Cubic Ca6InGaO2 from first principles

Ca6InGaO2 was built from Ca3InO (Pm-3m; itself a constructed crystal) by replacing 50% of the In by Ga in an ordered pattern.

Structure relaxed by r2SCAN in our DFT code. Relaxed separately: the hybrid HSE06 (our DFT code), PBEsol (our DFT code) and the machine-learned potential MACE-MPA-0.

Computing times, on virtual CPUs of a shared AMD EPYC server
Method | k-points | One run
r2SCAN (our DFT code) | 6×6×6 | 33 s on 1 CPU
r2SCAN (VASP) | 6×6×6 | not given
PBEsol (our DFT code) | 6×6×6 | 26 s on 1 CPU
r2SCAN+D3(BJ) (GPAW) | 6×6×6 | not given
HSE12s (our DFT code) | 6×6×6 | 91 s on 8 CPUs
HSE06 (our DFT code) | 6×6×6 | 74 s on 8 CPUs
MACE-MPA-0 | n/a | under 1 s on 1 CPU
One run is the wall time to compute the 10-atom cell from scratch, at fixed geometry with those k-points, plus any analysis of its bands, orbitals and charges, which differs between methods.

HSE06 tends to make a metal's bands too wide and its moments too large, so a GGA is often nearer to measurement. The density of states is a broadened average over interpolated bands, and can be 20% or more from the value at the Fermi level itself.

data_Ca6InGaO2
_symmetry_space_group_name_H-M 'Fm-3m'
_symmetry_Int_Tables_number 225
_cell_length_a 9.631
_cell_length_b 9.631
_cell_length_c 9.631
_cell_angle_alpha 90
_cell_angle_beta 90
_cell_angle_gamma 90
loop_
_atom_site_label
_atom_site_fract_x
_atom_site_fract_y
_atom_site_fract_z
O1 0.25 0.25 0.25
Ca1 0 0.25 0.25
Ga1 0 0 0
In1 0 0 0.5

Formation energy (eV/atom): r2SCAN gives −1.540, HSE06 gives −1.394, PBEsol gives −1.441, MACE-MPA-0 gives −1.455
Volume per atom (Å³): r2SCAN gives 22.33, HSE06 gives 22.63, PBEsol gives 21.80, MACE-MPA-0 gives 22.99
Bulk modulus (GPa): HSE06 gives 53, PBEsol gives 55, MACE-MPA-0 gives 53
Density of states within 0.4 eV of E_F (states/eV per atom): r2SCAN gives 0.52, HSE06 gives 0.46, PBEsol gives 0.56

It has no band gap in r2SCAN, and the states at the Fermi level are mainly Ga p, In p and Ca d. It has none in HSE12s or HSE06 either.

At 0 K, r2SCAN finds no imaginary vibration at the zone centre.